Relaxed point defects in BiIrSe (P213)

Each is one defect in a periodic cell, named by the atoms that it adds and removes. Nearby atoms may have rearranged, and its site needn't be the most stable one. Unless it was free, the lattice is the bulk crystal's, which may come from another functional.

One Se vacancy (Bi16Ir16Se15, charge -1, atomic moments summing to 0.8 μB), relaxed in HSE06:
47
Lattice="6.3447 -6.3447 -6.3447 6.3447 6.3447 -6.3447 6.3447 -6.3447 6.3447" pbc="T T T"
Se 10.273 -2.41 -8.775
Bi 7.169 -2.369 -7.164
Bi 13.504 -2.353 -7.192
Se 8.736 -5.577 -7.09
Se 8.749 0.743 -7.116
Ir 15.946 -3.276 -6.452
Ir 9.572 3.083 -6.454
Ir 9.604 -3.271 -6.434
Ir 6.402 -6.281 -6.276
Ir 12.76 -6.276 -6.271
Ir 6.413 0.073 -6.273
Se 5.606 -3.964 -5.583
Se 11.945 -3.966 -5.623
Bi 10.325 -0.853 -5.484
Se 7.128 -7.1 -3.96
Bi 15.079 -4.028 -4.024
Se 7.085 -0.765 -3.955
Se 13.448 -0.794 -3.966
Bi 8.68 2.384 -4.026
Se 13.43 -7.133 -3.938
Bi 8.986 -3.768 -3.705
Ir 12.657 -3.125 -3.358
Ir 6.282 -3.079 -3.266
Ir 6.256 3.261 -3.279
Ir 15.781 -6.458 -3.11
Ir 9.439 -6.446 -3.083
Ir 9.345 -0.029 -3.117
Se 10.302 -8.783 -2.408
Bi 5.54 -5.523 -2.378
Bi 11.852 -5.5 -2.359
Se 3.914 -2.422 -2.42
Bi 5.513 0.816 -2.359
Bi 11.814 0.769 -2.367
Bi 13.459 -2.36 -0.878
Se 8.734 -5.617 -0.764
Bi 7.185 -2.355 -0.845
Se 8.737 0.746 -0.782
Ir 9.555 -3.353 -0.06
Ir 6.406 -6.276 0.075
Se 5.572 -3.956 0.736
Se 11.914 -3.968 0.743
Bi 10.329 -7.193 0.808
Bi 10.318 -0.885 0.776
Bi 3.97 -0.825 0.821
Bi 8.685 -4.019 2.375
Ir 6.259 -3.12 3.076
Ir 9.427 -6.454 3.254
